Relaxed structures from a DFT study of CHCCH adsorbed on Cu(111)

They can include metastable forms and reference structures, such as a clean host or a free molecule. Learned potentials proposed many of the starting structures, and made any amorphous part.

A slab (C3Cu64H2), relaxed in rev-vdW-DF2 with the first 32 atoms held:
69
Lattice="10.2041 0 0 -5.102 8.837 0 0 0 22.5" pbc="T T F"
Cu 1.276 0.736 6
Cu 3.826 0.736 6
Cu 6.378 0.736 6
Cu 8.929 0.736 6
Cu 0 2.946 6
Cu 2.551 2.946 6
Cu 5.102 2.946 6
Cu 7.653 2.946 6
Cu -1.276 5.155 6
Cu 1.275 5.155 6
Cu 3.826 5.155 6
Cu 6.378 5.155 6
Cu -2.551 7.364 6
Cu 0 7.364 6
Cu 2.551 7.364 6
Cu 5.102 7.364 6
Cu 0 0 8.083
Cu 2.551 0 8.083
Cu 5.102 0 8.083
Cu 7.653 0 8.083
Cu -1.276 2.209 8.083
Cu 1.275 2.209 8.083
Cu 3.826 2.209 8.083
Cu 6.378 2.209 8.083
Cu -2.551 4.418 8.083
Cu 0 4.418 8.083
Cu 2.551 4.418 8.083
Cu 5.102 4.418 8.083
Cu -3.827 6.628 8.083
Cu -1.276 6.628 8.083
Cu 1.276 6.628 8.083
Cu 3.826 6.628 8.083
Cu 5.064 1.488 10.139
Cu 7.621 1.485 10.139
Cu -1.301 3.691 10.128
Cu 1.239 3.695 10.139
Cu 3.796 3.697 10.14
Cu 6.355 3.697 10.129
Cu 2.516 5.903 10.148
Cu 3.802 8.118 10.143
Cu -0.004 1.476 10.177
Cu 2.522 1.471 10.194
Cu -2.579 5.918 10.162
Cu -0.031 5.934 10.187
Cu 5.075 5.91 10.152
Cu -3.848 8.127 10.154
Cu -1.304 8.112 10.172
Cu 1.234 8.108 10.157
Cu 3.858 0.829 12.216
Cu 6.372 0.769 12.187
Cu 8.862 0.76 12.205
Cu -0.044 2.971 12.208
Cu 2.505 2.999 12.189
Cu 5.074 2.996 12.182
Cu 7.616 2.962 12.203
Cu -1.311 5.131 12.187
Cu 6.32 5.134 12.193
Cu 1.246 5.166 12.216
Cu 3.784 5.174 12.216
Cu -2.655 7.293 12.209
Cu 2.532 7.372 12.202
Cu 5.031 7.372 12.199
Cu 1.173 0.776 12.355
Cu 0.01 7.353 12.352
C -3.306 8.459 13.865
C -1.966 8.477 13.925
C -0.627 8.492 13.872
H 5.088 0.183 14.609
H -3.914 7.929 14.605

A slab (C3Cu64H2), relaxed in rev-vdW-DF2 with the first 32 atoms held:
69
Lattice="10.2041 0 0 -5.102 8.837 0 0 0 22.5" pbc="T T F"
Cu 1.276 0.736 6
Cu 3.826 0.736 6
Cu 6.378 0.736 6
Cu 8.929 0.736 6
Cu 0 2.946 6
Cu 2.551 2.946 6
Cu 5.102 2.946 6
Cu 7.653 2.946 6
Cu -1.276 5.155 6
Cu 1.275 5.155 6
Cu 3.826 5.155 6
Cu 6.378 5.155 6
Cu -2.551 7.364 6
Cu 0 7.364 6
Cu 2.551 7.364 6
Cu 5.102 7.364 6
Cu 0 0 8.083
Cu 2.551 0 8.083
Cu 5.102 0 8.083
Cu 7.653 0 8.083
Cu -1.276 2.209 8.083
Cu 1.275 2.209 8.083
Cu 3.826 2.209 8.083
Cu 6.378 2.209 8.083
Cu -2.551 4.418 8.083
Cu 0 4.418 8.083
Cu 2.551 4.418 8.083
Cu 5.102 4.418 8.083
Cu -3.827 6.628 8.083
Cu -1.276 6.628 8.083
Cu 1.276 6.628 8.083
Cu 3.826 6.628 8.083
Cu 5.066 1.486 10.134
Cu 7.619 1.492 10.134
Cu -1.311 3.689 10.141
Cu 1.242 3.688 10.148
Cu 3.802 3.697 10.143
Cu -0.032 5.9 10.141
Cu 2.524 5.903 10.147
Cu -1.315 8.109 10.137
Cu 1.244 8.119 10.13
Cu -0.006 1.466 10.186
Cu 2.509 1.482 10.161
Cu 6.345 3.722 10.175
Cu -2.6 5.915 10.19
Cu 5.085 5.904 10.156
Cu -3.862 8.12 10.171
Cu 3.811 8.104 10.16
Cu 3.815 0.779 12.186
Cu 6.332 0.756 12.204
Cu 8.855 0.772 12.19
Cu 5.051 2.935 12.195
Cu -0.042 2.971 12.209
Cu 2.511 2.989 12.195
Cu 7.614 2.957 12.205
Cu 3.755 5.149 12.191
Cu -1.294 5.152 12.19
Cu 1.234 5.171 12.214
Cu -2.512 7.409 12.21
Cu -0.014 7.374 12.185
Cu 2.468 7.388 12.196
Cu 4.962 7.367 12.217
Cu 6.307 5.106 12.346
Cu 1.25 0.815 12.362
C 5.643 6.215 13.88
C -3.205 8.515 13.884
C -3.884 7.365 13.961
H 4.875 5.936 14.609
H -2.431 8.786 14.609

A slab (C3Cu64H2), relaxed in rev-vdW-DF2 with the first 32 atoms held:
69
Lattice="10.2041 0 0 -5.102 8.837 0 0 0 22.5" pbc="T T F"
Cu 1.276 0.736 6
Cu 3.826 0.736 6
Cu 6.378 0.736 6
Cu 8.929 0.736 6
Cu 0 2.946 6
Cu 2.551 2.946 6
Cu 5.102 2.946 6
Cu 7.653 2.946 6
Cu -1.276 5.155 6
Cu 1.275 5.155 6
Cu 3.826 5.155 6
Cu 6.378 5.155 6
Cu -2.551 7.364 6
Cu 0 7.364 6
Cu 2.551 7.364 6
Cu 5.102 7.364 6
Cu 0 0 8.083
Cu 2.551 0 8.083
Cu 5.102 0 8.083
Cu 7.653 0 8.083
Cu -1.276 2.209 8.083
Cu 1.275 2.209 8.083
Cu 3.826 2.209 8.083
Cu 6.378 2.209 8.083
Cu -2.551 4.418 8.083
Cu 0 4.418 8.083
Cu 2.551 4.418 8.083
Cu 5.102 4.418 8.083
Cu -3.827 6.628 8.083
Cu -1.276 6.628 8.083
Cu 1.276 6.628 8.083
Cu 3.826 6.628 8.083
Cu -0.028 1.488 10.139
Cu 2.535 1.488 10.141
Cu -1.309 3.695 10.131
Cu 1.24 3.697 10.128
Cu 3.8 3.699 10.143
Cu 6.355 3.698 10.14
Cu 2.519 5.912 10.149
Cu 3.796 8.123 10.142
Cu 5.073 1.471 10.197
Cu 7.599 1.484 10.174
Cu -2.582 5.933 10.188
Cu -0.033 5.921 10.164
Cu 5.078 5.907 10.151
Cu -3.836 8.111 10.16
Cu -1.302 8.109 10.174
Cu 1.243 8.131 10.15
Cu 1.207 0.771 12.188
Cu 3.724 0.82 12.22
Cu 8.918 0.763 12.199
Cu -0.039 2.965 12.207
Cu 2.506 2.995 12.188
Cu 5.071 2.996 12.191
Cu 7.623 2.977 12.201
Cu -1.314 5.136 12.191
Cu 1.257 5.134 12.195
Cu 3.794 5.173 12.22
Cu 6.33 5.163 12.21
Cu 0.033 7.298 12.212
Cu 2.55 7.373 12.192
Cu 5.051 7.374 12.199
Cu 6.41 0.785 12.348
Cu -2.635 7.343 12.358
C -1.99 8.466 13.878
C -0.65 8.476 13.922
C 0.69 8.486 13.865
H 2.498 0.132 14.631
H 1.306 7.981 14.616

A slab (C3Cu64H2), relaxed in rev-vdW-DF2 with the first 32 atoms held:
69
Lattice="10.2041 0 0 -5.102 8.837 0 0 0 22.5" pbc="T T F"
Cu 1.276 0.736 6
Cu 3.826 0.736 6
Cu 6.378 0.736 6
Cu 8.929 0.736 6
Cu 0 2.946 6
Cu 2.551 2.946 6
Cu 5.102 2.946 6
Cu 7.653 2.946 6
Cu -1.276 5.155 6
Cu 1.275 5.155 6
Cu 3.826 5.155 6
Cu 6.378 5.155 6
Cu -2.551 7.364 6
Cu 0 7.364 6
Cu 2.551 7.364 6
Cu 5.102 7.364 6
Cu 0 0 8.083
Cu 2.551 0 8.083
Cu 5.102 0 8.083
Cu 7.653 0 8.083
Cu -1.276 2.209 8.083
Cu 1.275 2.209 8.083
Cu 3.826 2.209 8.083
Cu 6.378 2.209 8.083
Cu -2.551 4.418 8.083
Cu 0 4.418 8.083
Cu 2.551 4.418 8.083
Cu 5.102 4.418 8.083
Cu -3.827 6.628 8.083
Cu -1.276 6.628 8.083
Cu 1.276 6.628 8.083
Cu 3.826 6.628 8.083
Cu 2.518 1.49 10.149
Cu 5.075 1.487 10.143
Cu 3.796 3.706 10.128
Cu 6.357 3.688 10.142
Cu 2.523 5.914 10.131
Cu 5.075 5.908 10.139
Cu -3.861 8.116 10.142
Cu 1.251 8.112 10.14
Cu -0.042 1.486 10.15
Cu 7.641 1.499 10.197
Cu -1.296 3.7 10.174
Cu 1.234 3.696 10.163
Cu -2.564 5.894 10.16
Cu -0.051 5.898 10.188
Cu -1.301 8.114 10.151
Cu 3.79 8.141 10.174
Cu 1.268 0.733 12.192
Cu 6.319 0.738 12.191
Cu 3.795 0.755 12.22
Cu 0.075 2.95 12.211
Cu 2.561 2.972 12.195
Cu 5.038 2.96 12.188
Cu 7.53 2.993 12.221
Cu 1.273 5.197 12.191
Cu 3.791 5.179 12.207
Cu 6.314 5.197 12.188
Cu -2.585 7.403 12.199
Cu -0.031 7.401 12.21
Cu 2.509 7.375 12.201
Cu 5.074 7.36 12.199
Cu 8.903 0.683 12.348
Cu -1.298 5.238 12.358
C -0.623 1.785 13.864
C -1.284 2.951 13.922
C -1.945 4.116 13.878
H 0.123 1.504 14.614
H 7.516 4.395 14.632
